Relaxed point defects in ZnPtO3 (R-3)

Each is one defect in a periodic cell, named by the atoms that it adds and removes. Nearby atoms may have rearranged, and its site needn't be the most stable one. Unless it was free, the lattice is the bulk crystal's, which may come from another functional.

One interstitial Pt atom (O48Pt17Zn16, charge +3, atomic moments summing to 1 μB), loosely relaxed in r2SCAN:
81
Lattice="-5.2276 -9.0544 0 -10.4551 0 0 -5.2276 -3.0181 -9.1682" pbc="T T T"
Pt -10.499 -8.99 -9.097
Pt -7.893 -4.524 -9.083
Pt -15.714 -9.028 -9.037
Pt -13.107 -4.469 -8.999
Pt -10.506 -5.974 -8.832
O -9.516 -10.441 -8.158
O -14.683 -10.499 -8.058
O -17.492 -9.184 -8.054
O -12.261 -9.164 -8.103
O -14.963 -7.398 -8.061
O -6.883 -6 -8.123
O -14.891 -4.656 -8.094
O -7.132 -2.931 -8.142
O -12.353 -2.833 -8.051
O -9.777 -7.535 -7.859
O -12.178 -5.84 -7.808
O -9.485 -4.626 -7.83
Zn -5.264 -2.972 -7.666
Zn -13.121 -7.542 -7.35
Zn -7.851 -7.542 -7.342
Zn -10.476 -2.977 -7.342
Zn -18.247 -10.568 -6.405
Zn -13.061 -10.569 -6.413
Zn -15.664 -6.079 -6.413
Zn -10.421 -6.084 -6.089
O -11.136 -10.576 -5.896
O -6.201 -4.43 -5.925
O -13.962 -3.216 -5.948
O -16.405 -10.712 -5.694
O -13.876 -8.927 -5.701
O -8.651 -8.946 -5.652
O -16.684 -7.612 -5.697
O -13.787 -6.223 -5.705
O -11.249 -4.4 -5.661
O -11.397 -7.669 -5.597
O -8.553 -6.125 -5.613
O -8.802 -3.056 -5.632
Pt -5.179 -3.083 -4.924
Pt -13.034 -4.588 -4.757
Pt -15.654 -9.083 -4.718
Pt -10.413 -9.12 -4.658
Pt -7.792 -4.532 -4.672
Pt -13.025 -7.601 -4.439
Pt -7.804 -7.565 -4.437
Pt -10.422 -3.045 -4.441
O -4.349 -4.601 -3.782
O -6.834 -2.994 -3.614
O -4.329 -1.68 -3.617
O -6.765 -8.985 -3.467
O -14.783 -7.782 -3.476
O -12.309 -5.956 -3.452
O -12.233 -3.248 -3.47
O -9.738 -1.428 -3.457
O -11.988 -9.047 -3.386
O -9.573 -7.771 -3.409
O -7.065 -5.939 -3.428
O -9.363 -4.463 -3.397
Zn -5.21 -6.191 -2.879
Zn -2.432 -1.509 -2.867
Zn -10.42 -6.062 -2.821
Zn -7.948 -1.419 -2.77
Pt -5.229 -3.019 -2.293
Zn -15.72 -9.031 -1.765
Zn -12.965 -4.619 -1.817
Zn -10.475 -8.902 -1.708
Zn -8.026 -4.529 -1.721
O -8.62 -9.154 -1.159
O -6.111 -7.322 -1.178
O -14.152 -6.045 -1.201
O -11.55 -1.576 -1.191
O -13.831 -9.136 -1.135
O -11.357 -7.31 -1.11
O -8.92 -6.108 -1.119
O -11.174 -4.609 -1.129
O -8.679 -2.791 -1.117
O -6.129 -4.358 -0.97
O -3.623 -3.044 -0.973
O -6.109 -1.437 -0.805
Pt -13.115 -7.491 -0.148
Pt -7.881 -7.528 -0.15
Pt -10.49 -2.992 -0.146

One interstitial Pt atom (O48Pt17Zn16, charge +1, atomic moments summing to 1 μB), loosely relaxed in r2SCAN:
81
Lattice="-5.2276 -9.0544 0 -10.4551 0 0 -5.2276 -3.0181 -9.1682" pbc="T T T"
Pt -15.724 -9.114 -9.071
Pt -7.907 -4.634 -9.094
Pt -13.104 -4.555 -9.026
Pt -10.558 -9.149 -8.939
Pt -10.57 -6.136 -8.852
O -7.154 -3.027 -8.156
O -14.733 -10.576 -8.076
O -9.436 -10.602 -8.091
O -17.499 -9.256 -8.078
O -14.964 -7.503 -8.072
O -6.883 -6.059 -8.086
O -14.908 -4.759 -8.072
O -12.301 -2.933 -8.112
O -12.339 -9.357 -7.982
O -9.53 -4.726 -7.894
O -9.829 -7.624 -7.785
O -12.206 -5.878 -7.786
Zn -5.295 -3.077 -7.634
Zn -13.112 -7.589 -7.382
Zn -7.87 -7.593 -7.389
Zn -10.472 -3.063 -7.359
Zn -18.255 -10.521 -6.376
Zn -13.042 -10.516 -6.366
Zn -15.667 -5.993 -6.396
Zn -10.39 -5.979 -6.12
O -11.084 -10.487 -5.968
O -13.934 -3.176 -5.967
O -6.153 -4.329 -5.862
O -8.573 -8.755 -5.772
O -16.403 -10.607 -5.684
O -13.869 -8.854 -5.678
O -16.635 -7.535 -5.679
O -11.477 -7.509 -5.665
O -11.231 -4.296 -5.683
O -8.801 -2.997 -5.669
O -13.839 -6.123 -5.644
O -8.53 -6.03 -5.601
Pt -5.116 -2.92 -4.9
Pt -10.355 -8.96 -4.816
Pt -15.643 -8.997 -4.685
Pt -13.035 -4.5 -4.729
Pt -7.777 -4.423 -4.662
Pt -13.038 -7.503 -4.433
Pt -7.766 -7.456 -4.443
Pt -10.418 -2.952 -4.449
O -4.108 -1.396 -4.017
O -4.329 -4.445 -3.663
O -6.833 -2.878 -3.679
O -11.916 -8.989 -3.494
O -6.758 -8.912 -3.451
O -9.56 -7.656 -3.489
O -12.199 -3.144 -3.474
O -14.785 -7.692 -3.426
O -12.335 -5.877 -3.406
O -7.049 -5.835 -3.377
O -9.376 -4.394 -3.418
O -9.715 -1.355 -3.433
Zn -2.509 -1.438 -2.866
Zn -10.425 -5.991 -2.825
Zn -7.879 -1.361 -2.826
Zn -5.203 -6.094 -2.748
Pt -5.228 -3.023 -2.295
Zn -15.715 -9.101 -1.761
Zn -10.482 -9 -1.839
Zn -13.033 -4.678 -1.761
Zn -7.948 -4.599 -1.723
O -8.636 -9.258 -1.21
O -13.805 -9.215 -1.181
O -11.355 -7.401 -1.161
O -11.197 -4.682 -1.154
O -11.536 -1.644 -1.17
O -6.125 -7.436 -1.098
O -8.926 -6.179 -1.136
O -14.224 -6.104 -1.093
O -8.714 -2.893 -1.113
O -3.625 -3.163 -0.906
O -6.128 -1.596 -0.927
O -6.356 -4.64 -0.562
Pt -13.103 -7.589 -0.154
Pt -7.919 -7.636 -0.144
Pt -10.495 -3.085 -0.139

O in place of one Zn atom (O49Pt16Zn15, charge +2), loosely relaxed in r2SCAN:
80
Lattice="-5.2276 -9.0544 0 -10.4551 0 0 -5.2276 -3.0181 -9.1682" pbc="T T T"
Pt -15.663 -9.097 -9.055
Pt -10.441 -9.058 -9.06
Pt -7.832 -4.582 -9.073
Pt -13.078 -4.525 -9.066
O -9.382 -10.383 -8.079
O -17.425 -9.227 -8.066
O -14.914 -7.489 -8.077
O -9.7 -7.45 -8.07
O -12.047 -5.965 -8.06
O -6.803 -6.019 -8.061
O -14.77 -4.806 -8.097
O -9.594 -4.688 -8.06
O -14.64 -10.541 -8.035
O -12.198 -9.233 -8.043
O -7.055 -3.004 -8.032
O -12.351 -2.927 -8.045
O -5.712 -3.056 -7.755
Zn -13.051 -7.551 -7.386
Zn -7.829 -7.575 -7.363
Zn -10.485 -3.031 -7.363
Zn -18.336 -10.59 -6.373
Zn -15.698 -6 -6.377
Zn -10.463 -6.024 -6.36
Zn -13.096 -10.497 -6.285
O -16.448 -10.648 -5.698
O -11.244 -10.608 -5.661
O -8.707 -8.901 -5.693
O -13.959 -8.85 -5.708
O -16.719 -7.589 -5.705
O -11.497 -7.585 -5.706
O -13.834 -6.097 -5.694
O -8.599 -6.125 -5.692
O -11.304 -4.35 -5.694
O -14.066 -3.082 -5.67
O -8.851 -3.059 -5.693
O -6.119 -4.41 -5.633
Pt -15.709 -9.035 -4.693
Pt -10.483 -9.042 -4.696
Pt -13.073 -4.504 -4.689
Pt -7.854 -4.52 -4.681
Pt -13.095 -7.519 -4.474
Pt -7.86 -7.543 -4.47
Pt -10.457 -2.996 -4.466
Pt -5.245 -3.006 -4.54
O -12.072 -8.971 -3.475
O -6.841 -8.989 -3.457
O -14.858 -7.678 -3.47
O -9.619 -7.696 -3.46
O -12.335 -5.93 -3.456
O -4.236 -4.438 -3.492
O -12.211 -3.174 -3.453
O -6.981 -3.16 -3.484
O -9.715 -1.384 -3.464
O -4.505 -1.421 -3.494
O -7.133 -5.934 -3.448
O -9.45 -4.456 -3.449
Zn -10.468 -6.03 -2.824
Zn -5.244 -6.007 -2.813
Zn -7.839 -1.507 -2.822
Zn -2.641 -1.511 -2.848
Zn -15.684 -9.07 -1.787
Zn -10.43 -9.07 -1.795
Zn -13.042 -4.549 -1.808
Zn -7.843 -4.541 -1.798
O -8.561 -9.182 -1.122
O -13.801 -9.147 -1.126
O -11.307 -7.427 -1.1
O -6.064 -7.389 -1.113
O -14.083 -6.091 -1.132
O -8.817 -6.137 -1.081
O -11.171 -4.655 -1.108
O -5.978 -4.631 -1.108
O -8.676 -2.865 -1.139
O -3.461 -2.879 -1.127
O -11.45 -1.622 -1.113
O -6.247 -1.561 -1.105
Pt -7.813 -7.574 -0.099
Pt -13.079 -7.549 -0.112
Pt -10.429 -3.046 -0.118
Pt -5.226 -3.018 -0.116

O in place of one Zn atom (O49Pt16Zn15, charge -2), loosely relaxed in r2SCAN:
80
Lattice="-5.2276 -9.0544 0 -10.4551 0 0 -5.2276 -3.0181 -9.1682" pbc="T T T"
Pt -15.664 -9.062 -9.116
Pt -13.024 -4.576 -9.052
Pt -7.878 -4.581 -9.093
Pt -10.425 -9.071 -9.03
O -14.69 -10.502 -8.069
O -9.297 -10.448 -8.056
O -17.395 -9.199 -8.102
O -14.922 -7.488 -8.088
O -6.828 -6.015 -8.088
O -14.75 -4.816 -8.071
O -9.632 -4.693 -8.064
O -12.283 -2.943 -8.072
O -12.224 -9.232 -8.038
O -9.67 -7.461 -8.038
O -12.031 -6.035 -8.047
O -7.253 -2.965 -8.037
O -5.834 -2.94 -7.976
Zn -13.085 -7.575 -7.37
Zn -7.797 -7.577 -7.357
Zn -10.457 -3.006 -7.359
Zn -18.427 -10.612 -6.418
Zn -10.465 -6.038 -6.384
Zn -15.668 -5.884 -6.439
Zn -13.016 -10.535 -6.28
O -16.501 -10.625 -5.719
O -13.936 -8.895 -5.717
O -8.696 -8.879 -5.706
O -11.454 -7.605 -5.703
O -16.675 -7.54 -5.725
O -13.816 -6.129 -5.714
O -8.606 -6.083 -5.721
O -11.335 -4.383 -5.723
O -14.068 -3.109 -5.656
O -8.87 -3.054 -5.733
O -11.21 -10.598 -5.625
O -6.135 -4.385 -5.634
Pt -15.706 -9.027 -4.679
Pt -10.449 -9.035 -4.665
Pt -13.081 -4.532 -4.683
Pt -7.867 -4.504 -4.679
Pt -13.076 -7.542 -4.49
Pt -7.84 -7.508 -4.507
Pt -10.486 -2.997 -4.512
Pt -5.236 -3.014 -4.505
O -12.069 -8.993 -3.455
O -6.858 -8.932 -3.505
O -14.805 -7.685 -3.498
O -9.572 -7.655 -3.473
O -12.322 -5.966 -3.466
O -7.109 -5.915 -3.461
O -4.24 -4.497 -3.473
O -9.497 -4.438 -3.482
O -12.223 -3.164 -3.472
O -7.014 -3.135 -3.462
O -9.739 -1.43 -3.519
O -4.445 -1.408 -3.468
Zn -5.239 -6.103 -2.794
Zn -10.459 -6.025 -2.813
Zn -7.926 -1.475 -2.796
Zn -2.544 -1.453 -2.84
Zn -10.449 -9.099 -1.827
Zn -13.084 -4.559 -1.832
Zn -7.807 -4.516 -1.835
O -11.242 -7.415 -1.19
O -8.825 -6.065 -1.158
O -11.22 -4.657 -1.181
O -3.482 -2.919 -1.16
O -13.783 -9.189 -1.1
O -8.605 -9.168 -1.137
O -6.077 -7.376 -1.119
O -14.071 -6.103 -1.113
O -5.975 -4.656 -1.116
O -8.666 -2.892 -1.131
O -11.495 -1.608 -1.148
O -6.202 -1.598 -1.139
Zn -15.657 -9.08 -0.7
Pt -13.009 -7.544 -0.132
Pt -7.873 -7.543 -0.124
Pt -10.437 -3.062 -0.137
Pt -5.219 -3.058 -0.12

O in place of one Zn atom (O49Pt16Zn15, charge -4), loosely relaxed in r2SCAN:
80
Lattice="-5.2276 -9.0544 0 -10.4551 0 0 -5.2276 -3.0181 -9.1682" pbc="T T T"
Pt -15.683 -9.078 -9.139
Pt -10.533 -8.969 -9.075
Pt -7.909 -4.556 -9.043
Pt -13.11 -4.545 -9.01
O -14.731 -10.533 -8.1
O -9.374 -10.322 -8.08
O -17.417 -9.215 -8.113
O -14.952 -7.517 -8.101
O -6.877 -6.034 -8.053
O -7.254 -2.944 -8.055
O -12.317 -9.241 -8.017
O -9.71 -7.421 -8.05
O -12.1 -6.007 -8.006
O -14.868 -4.844 -8.045
O -9.656 -4.689 -8.028
O -10.061 -11.571 -7.949
O -12.327 -2.99 -7.935
Zn -13.128 -7.576 -7.362
Zn -7.836 -7.605 -7.378
Zn -10.467 -3.018 -7.342
Zn -18.306 -10.666 -6.405
Zn -12.951 -10.65 -6.445
Zn -10.429 -6.053 -6.381
Zn -15.67 -5.903 -6.417
O -8.637 -8.913 -5.759
O -16.439 -10.665 -5.703
O -13.887 -8.963 -5.72
O -16.594 -7.569 -5.738
O -11.414 -7.628 -5.738
O -13.801 -6.132 -5.706
O -8.563 -6.099 -5.724
O -11.293 -4.425 -5.667
O -6.11 -4.36 -5.659
O -8.853 -3.083 -5.706
O -11.212 -10.604 -5.619
O -14.016 -3.092 -5.592
Pt -15.65 -9.062 -4.674
Pt -10.413 -9.053 -4.69
Pt -7.826 -4.517 -4.678
Pt -13.051 -4.548 -4.65
Pt -13.032 -7.571 -4.516
Pt -7.775 -7.532 -4.534
Pt -10.449 -3.027 -4.474
Pt -5.22 -3.008 -4.497
O -12.037 -8.996 -3.455
O -6.826 -8.965 -3.515
O -14.755 -7.708 -3.513
O -9.514 -7.67 -3.517
O -12.268 -6.01 -3.496
O -7.03 -5.945 -3.484
O -9.447 -4.476 -3.45
O -4.23 -4.493 -3.467
O -7.007 -3.115 -3.475
O -9.715 -1.457 -3.486
O -12.203 -3.172 -3.427
O -4.43 -1.414 -3.449
Zn -10.429 -6.078 -2.809
Zn -5.175 -6.125 -2.779
Zn -7.907 -1.452 -2.763
Zn -2.532 -1.454 -2.786
Zn -10.448 -9.125 -1.856
Zn -7.887 -4.484 -1.853
Zn -13.125 -4.525 -1.807
O -8.612 -9.169 -1.156
O -11.208 -7.431 -1.24
O -14.159 -6.053 -1.185
O -8.839 -6.074 -1.195
O -11.259 -4.661 -1.198
O -6.084 -4.528 -1.151
O -13.815 -9.183 -1.132
O -6.124 -7.353 -1.121
O -8.715 -2.856 -1.122
O -3.519 -2.892 -1.133
O -11.517 -1.571 -1.091
O -6.29 -1.537 -1.103
Zn -15.719 -9.056 -0.639
Pt -12.999 -7.548 -0.19
Pt -7.897 -7.56 -0.126
Pt -10.49 -3.084 -0.128
Pt -5.281 -3.005 -0.108

O in place of one Zn atom (O49Pt16Zn15, charge +1, atomic moments summing to 2.8 μB), loosely relaxed in r2SCAN:
80
Lattice="-5.2276 -9.0544 0 -10.4551 0 0 -5.2276 -3.0181 -9.1682" pbc="T T T"
Pt -15.662 -9.09 -9.051
Pt -10.433 -9.059 -9.059
Pt -7.822 -4.59 -9.093
Pt -13.07 -4.536 -9.066
O -9.387 -10.428 -8.075
O -17.43 -9.223 -8.061
O -14.909 -7.487 -8.062
O -9.694 -7.453 -8.058
O -12.042 -5.98 -8.056
O -6.803 -6.025 -8.071
O -14.779 -4.796 -8.083
O -9.59 -4.696 -8.066
O -7.07 -3.001 -8.051
O -14.639 -10.54 -8.028
O -12.198 -9.23 -8.035
O -12.335 -2.929 -8.045
O -5.698 -3.037 -7.783
Zn -13.05 -7.554 -7.388
Zn -7.826 -7.568 -7.367
Zn -10.472 -3.038 -7.379
Zn -18.348 -10.587 -6.39
Zn -15.696 -5.975 -6.397
Zn -10.465 -6.027 -6.367
Zn -13.102 -10.498 -6.286
O -16.452 -10.644 -5.705
O -8.721 -8.895 -5.691
O -13.96 -8.85 -5.712
O -16.713 -7.581 -5.709
O -11.497 -7.583 -5.696
O -13.832 -6.094 -5.697
O -8.607 -6.123 -5.686
O -11.308 -4.356 -5.693
O -8.849 -3.065 -5.697
O -11.264 -10.597 -5.638
O -6.125 -4.412 -5.632
O -14.055 -3.066 -5.643
Pt -15.707 -9.034 -4.695
Pt -10.489 -9.04 -4.682
Pt -13.081 -4.504 -4.686
Pt -7.857 -4.522 -4.671
Pt -13.103 -7.517 -4.472
Pt -7.853 -7.54 -4.47
Pt -10.457 -2.994 -4.473
Pt -5.251 -3.001 -4.535
O -12.08 -8.957 -3.46
O -6.844 -8.992 -3.466
O -14.86 -7.676 -3.465
O -9.612 -7.69 -3.456
O -12.338 -5.931 -3.461
O -9.465 -4.456 -3.452
O -4.244 -4.438 -3.491
O -12.206 -3.175 -3.456
O -6.986 -3.15 -3.478
O -9.714 -1.388 -3.47
O -4.503 -1.414 -3.481
O -7.132 -5.939 -3.445
Zn -10.476 -6.029 -2.805
Zn -5.242 -6.007 -2.806
Zn -7.838 -1.497 -2.801
Zn -2.633 -1.51 -2.843
Zn -15.681 -9.072 -1.77
Zn -10.426 -9.065 -1.78
Zn -13.048 -4.551 -1.796
Zn -7.843 -4.547 -1.79
O -13.808 -9.156 -1.124
O -8.555 -9.177 -1.126
O -11.29 -7.423 -1.112
O -6.064 -7.397 -1.115
O -14.08 -6.095 -1.135
O -8.822 -6.13 -1.086
O -11.185 -4.671 -1.126
O -5.983 -4.639 -1.122
O -8.669 -2.877 -1.141
O -3.466 -2.883 -1.145
O -11.443 -1.62 -1.137
O -6.231 -1.56 -1.116
Pt -13.072 -7.552 -0.115
Pt -7.816 -7.561 -0.103
Pt -10.421 -3.061 -0.124
Pt -5.225 -3.029 -0.12

O in place of one Zn atom (O49Pt16Zn15, charge -1, atomic moments summing to 0.9 μB), loosely relaxed in r2SCAN:
80
Lattice="-5.2276 -9.0544 0 -10.4551 0 0 -5.2276 -3.0181 -9.1682" pbc="T T T"
Pt -15.664 -9.091 -9.069
Pt -7.846 -4.579 -9.089
Pt -10.435 -9.037 -9.05
Pt -13.057 -4.553 -9.049
O -5.65 -3.022 -8.175
O -9.36 -10.406 -8.052
O -17.416 -9.212 -8.069
O -14.916 -7.5 -8.064
O -6.825 -6.031 -8.083
O -14.786 -4.823 -8.065
O -9.602 -4.673 -8.057
O -7.078 -2.971 -8.054
O -12.322 -2.931 -8.052
O -14.647 -10.533 -8.038
O -12.214 -9.219 -8.047
O -9.688 -7.445 -8.041
O -12.046 -5.998 -8.04
Zn -13.068 -7.564 -7.356
Zn -10.478 -3.014 -7.35
Zn -7.822 -7.577 -7.344
Zn -18.404 -10.602 -6.394
Zn -10.464 -6.032 -6.363
Zn -15.693 -5.925 -6.389
Zn -13.034 -10.532 -6.274
O -16.489 -10.635 -5.691
O -11.21 -10.595 -5.664
O -13.945 -8.893 -5.699
O -8.694 -8.881 -5.694
O -16.691 -7.557 -5.697
O -11.477 -7.596 -5.705
O -13.83 -6.126 -5.705
O -8.607 -6.107 -5.702
O -11.321 -4.372 -5.711
O -6.148 -4.377 -5.664
O -14.064 -3.106 -5.668
O -8.867 -3.056 -5.717
Pt -15.707 -9.036 -4.661
Pt -10.464 -9.032 -4.675
Pt -13.078 -4.528 -4.685
Pt -7.869 -4.511 -4.677
Pt -13.086 -7.538 -4.478
Pt -7.85 -7.519 -4.474
Pt -10.478 -3.002 -4.485
Pt -5.245 -3.007 -4.529
O -12.071 -8.988 -3.46
O -6.852 -8.954 -3.462
O -14.821 -7.685 -3.469
O -12.333 -5.96 -3.456
O -4.237 -4.473 -3.483
O -9.485 -4.45 -3.455
O -12.226 -3.176 -3.458
O -7.012 -3.138 -3.482
O -9.735 -1.422 -3.477
O -4.475 -1.405 -3.477
O -9.594 -7.668 -3.45
O -7.118 -5.915 -3.448
Zn -2.596 -1.484 -2.865
Zn -5.236 -6.055 -2.822
Zn -10.477 -6.026 -2.798
Zn -7.888 -1.491 -2.807
Zn -10.431 -9.082 -1.814
Zn -13.066 -4.544 -1.82
Zn -7.82 -4.537 -1.823
Zn -15.701 -9.072 -1.277
O -11.488 -1.662 -1.165
O -13.789 -9.171 -1.116
O -8.568 -9.171 -1.13
O -11.264 -7.432 -1.131
O -6.086 -7.337 -1.146
O -14.072 -6.082 -1.112
O -8.822 -6.107 -1.102
O -11.207 -4.688 -1.141
O -5.981 -4.612 -1.116
O -8.667 -2.897 -1.118
O -3.48 -2.889 -1.129
O -6.222 -1.567 -1.111
Pt -7.836 -7.553 -0.112
Pt -13.046 -7.54 -0.112
Pt -10.431 -3.084 -0.122
Pt -5.228 -3.023 -0.104

O in place of one Zn atom (O49Pt16Zn15, charge -3, atomic moments summing to 0.9 μB), loosely relaxed in r2SCAN:
80
Lattice="-5.2276 -9.0544 0 -10.4551 0 0 -5.2276 -3.0181 -9.1682" pbc="T T T"
Pt -15.682 -9.073 -9.128
Pt -10.524 -8.969 -9.082
Pt -7.903 -4.556 -9.051
Pt -13.096 -4.565 -9.002
O -14.727 -10.523 -8.092
O -9.393 -10.291 -8.073
O -17.418 -9.2 -8.114
O -14.962 -7.5 -8.091
O -9.712 -7.417 -8.056
O -6.867 -6.015 -8.064
O -7.257 -2.944 -8.068
O -10.055 -11.534 -7.963
O -12.291 -9.229 -8.04
O -12.08 -6.027 -8.014
O -14.86 -4.845 -8.048
O -9.642 -4.688 -8.031
O -12.328 -3.041 -7.911
Zn -13.13 -7.585 -7.36
Zn -7.832 -7.588 -7.377
Zn -10.476 -3.02 -7.345
Zn -18.302 -10.667 -6.415
Zn -12.94 -10.658 -6.443
Zn -10.432 -6.059 -6.381
Zn -15.661 -5.901 -6.415
O -16.432 -10.666 -5.697
O -13.879 -8.965 -5.717
O -8.643 -8.922 -5.739
O -16.613 -7.567 -5.727
O -11.412 -7.634 -5.722
O -13.795 -6.149 -5.705
O -8.562 -6.11 -5.732
O -11.289 -4.437 -5.658
O -6.119 -4.36 -5.666
O -8.857 -3.083 -5.705
O -11.195 -10.599 -5.619
O -14.022 -3.097 -5.604
Pt -15.647 -9.061 -4.679
Pt -10.405 -9.049 -4.679
Pt -13.051 -4.55 -4.661
Pt -7.838 -4.522 -4.685
Pt -13.033 -7.576 -4.509
Pt -7.79 -7.537 -4.528
Pt -10.448 -3.033 -4.477
Pt -5.221 -3.01 -4.504
O -12.015 -9.007 -3.465
O -6.818 -8.961 -3.518
O -14.759 -7.709 -3.516
O -9.517 -7.672 -3.5
O -12.301 -6.008 -3.477
O -7.059 -5.947 -3.49
O -9.456 -4.48 -3.456
O -4.236 -4.493 -3.495
O -7.017 -3.127 -3.485
O -9.711 -1.454 -3.499
O -4.43 -1.413 -3.456
O -12.208 -3.172 -3.445
Zn -10.449 -6.075 -2.806
Zn -5.197 -6.122 -2.803
Zn -7.907 -1.462 -2.757
Zn -2.53 -1.452 -2.797
Zn -10.445 -9.121 -1.832
Zn -13.123 -4.511 -1.819
Zn -7.882 -4.501 -1.849
O -11.192 -7.428 -1.223
O -8.853 -6.071 -1.175
O -14.246 -5.974 -1.204
O -11.255 -4.668 -1.189
O -13.788 -9.2 -1.114
O -8.605 -9.179 -1.137
O -6.121 -7.352 -1.122
O -6.073 -4.539 -1.142
O -8.725 -2.88 -1.113
O -3.522 -2.882 -1.134
O -11.505 -1.569 -1.091
O -6.274 -1.559 -1.097
Zn -15.693 -9.047 -0.628
Pt -13.004 -7.527 -0.205
Pt -7.897 -7.556 -0.127
Pt -10.489 -3.08 -0.127
Pt -5.272 -3.004 -0.105

O in place of one Pt atom (O49Pt15Zn16, charge -2, atomic moments summing to 1.8 μB), loosely relaxed in r2SCAN:
80
Lattice="-5.2276 -9.0544 0 -10.4551 0 0 -5.2276 -3.0181 -9.1682" pbc="T T T"
Pt -15.702 -9.076 -9.079
Pt -10.462 -9.067 -9.064
Pt -7.842 -4.526 -9.06
Pt -13.102 -4.535 -9.036
O -12.239 -9.154 -8.095
O -14.956 -7.463 -8.075
O -9.713 -7.454 -8.068
O -6.874 -6.05 -8.127
O -12.07 -5.976 -8.054
O -14.885 -4.684 -8.064
O -9.61 -4.691 -8.053
O -12.299 -2.951 -8.063
O -7.065 -2.91 -8.061
O -14.679 -10.5 -8.049
O -9.462 -10.537 -8.049
O -17.448 -9.243 -8.047
Zn -7.855 -7.583 -7.389
Zn -13.098 -7.53 -7.383
Zn -10.442 -3.023 -7.383
Zn -5.241 -3.02 -6.846
Zn -13.007 -10.531 -6.374
Zn -15.705 -6.021 -6.394
Zn -10.456 -6.047 -6.375
Zn -18.306 -10.588 -6.345
O -11.206 -10.551 -5.753
O -11.505 -7.612 -5.792
O -6.164 -4.459 -5.847
O -13.937 -3.164 -5.812
O -16.417 -10.648 -5.717
O -13.944 -8.894 -5.731
O -8.678 -8.902 -5.717
O -16.673 -7.63 -5.721
O -13.834 -6.112 -5.719
O -8.565 -6.135 -5.749
O -11.285 -4.359 -5.742
O -8.83 -3.053 -5.737
Pt -7.805 -4.519 -4.759
Pt -15.673 -9.056 -4.692
Pt -10.451 -9.054 -4.723
Pt -13.077 -4.504 -4.712
Pt -13.063 -7.536 -4.523
Pt -7.83 -7.538 -4.501
Pt -10.429 -3.011 -4.502
O -12.239 -5.961 -3.564
O -12.065 -8.98 -3.518
O -6.821 -8.994 -3.467
O -14.816 -7.701 -3.472
O -9.599 -7.616 -3.537
O -7.071 -5.928 -3.508
O -9.413 -4.442 -3.47
O -12.189 -3.151 -3.508
O -9.69 -1.42 -3.47
O -7.113 -3.181 -3.426
O -5.744 -3.042 -3.378
O -4.469 -1.163 -3.36
O -3.971 -4.601 -3.349
Zn -5.21 -5.994 -2.895
Zn -2.667 -1.54 -2.884
Zn -10.433 -6.004 -2.818
Zn -7.865 -1.389 -2.713
Zn -10.408 -9.079 -1.83
Zn -13.108 -4.547 -1.794
Zn -7.876 -4.544 -1.763
Zn -15.736 -9.047 -1.744
O -11.232 -4.655 -1.155
O -13.852 -9.164 -1.115
O -8.575 -9.127 -1.07
O -11.305 -7.44 -1.121
O -6.099 -7.381 -1.127
O -14.072 -6.134 -1.084
O -8.879 -6.102 -1.136
O -5.987 -4.628 -1.137
O -8.707 -2.867 -1.109
O -3.48 -2.85 -1.127
O -11.494 -1.586 -1.145
O -6.279 -1.551 -1.102
Pt -13.077 -7.577 -0.091
Pt -7.842 -7.541 -0.094
Pt -10.48 -3.032 -0.127
Pt -5.243 -3.017 -0.122

O in place of one Pt atom (O49Pt15Zn16, charge -4), loosely relaxed in r2SCAN:
80
Lattice="-5.2276 -9.0544 0 -10.4551 0 0 -5.2276 -3.0181 -9.1682" pbc="T T T"
Pt -10.442 -9.062 -9.1
Pt -15.697 -9.032 -9.136
Pt -13.112 -4.515 -9.055
Pt -7.837 -4.483 -9.064
O -14.684 -10.477 -8.129
O -9.413 -10.51 -8.126
O -17.438 -9.194 -8.119
O -12.234 -9.144 -8.143
O -9.701 -7.453 -8.101
O -14.966 -7.443 -8.11
O -12.069 -5.977 -8.068
O -6.874 -5.998 -8.122
O -14.878 -4.717 -8.098
O -9.601 -4.648 -8.072
O -12.288 -2.913 -8.104
O -7.119 -2.86 -8.101
Zn -7.837 -7.563 -7.409
Zn -13.107 -7.547 -7.416
Zn -10.448 -2.973 -7.387
Zn -18.442 -10.686 -6.49
Zn -12.91 -10.665 -6.464
Zn -15.697 -5.922 -6.491
Zn -10.468 -6.052 -6.41
O -16.449 -10.66 -5.792
O -11.159 -10.496 -5.792
O -13.919 -8.971 -5.793
O -8.681 -8.936 -5.781
O -16.652 -7.633 -5.788
O -11.503 -7.623 -5.808
O -13.831 -6.166 -5.761
O -8.593 -6.228 -5.825
O -11.286 -4.372 -5.802
O -13.949 -3.198 -5.752
O -6.248 -4.517 -5.732
O -8.845 -3.102 -5.746
Zn -5.247 -3.105 -4.961
Pt -15.665 -9.093 -4.762
Pt -10.44 -8.999 -4.743
Pt -13.033 -4.59 -4.727
Pt -7.918 -4.62 -4.714
Pt -13.08 -7.59 -4.551
Pt -7.81 -7.592 -4.561
Pt -10.458 -3.026 -4.549
O -12.044 -8.977 -3.513
O -6.796 -9.019 -3.512
O -14.829 -7.741 -3.515
O -9.541 -7.629 -3.524
O -12.277 -6.06 -3.534
O -7.12 -6.026 -3.514
O -9.574 -4.512 -3.539
O -12.195 -3.202 -3.525
O -9.66 -1.438 -3.524
O -9.584 -10.159 -3.371
O -4.044 -4.615 -3.421
O -7.238 -3.408 -3.363
O -5.266 -2.262 -3.223
Zn -5.24 -6.014 -2.953
Zn -7.659 -1.6 -2.974
Zn -10.468 -6.063 -2.81
Zn -2.495 -1.562 -2.777
Zn -13.16 -4.542 -1.88
Zn -15.64 -9.031 -1.786
Zn -10.435 -9.042 -1.756
Zn -7.836 -4.477 -1.804
O -11.276 -7.386 -1.194
O -6.075 -7.38 -1.175
O -8.86 -6.03 -1.191
O -11.287 -4.628 -1.189
O -11.481 -1.534 -1.169
O -13.807 -9.148 -1.149
O -8.573 -9.119 -1.132
O -14.08 -6.125 -1.144
O -5.971 -4.602 -1.138
O -8.723 -2.85 -1.104
O -3.454 -2.843 -1.131
O -6.258 -1.51 -1.071
Pt -13.068 -7.545 -0.153
Pt -7.841 -7.513 -0.158
Pt -10.487 -3.009 -0.156
Pt -5.233 -2.997 -0.133
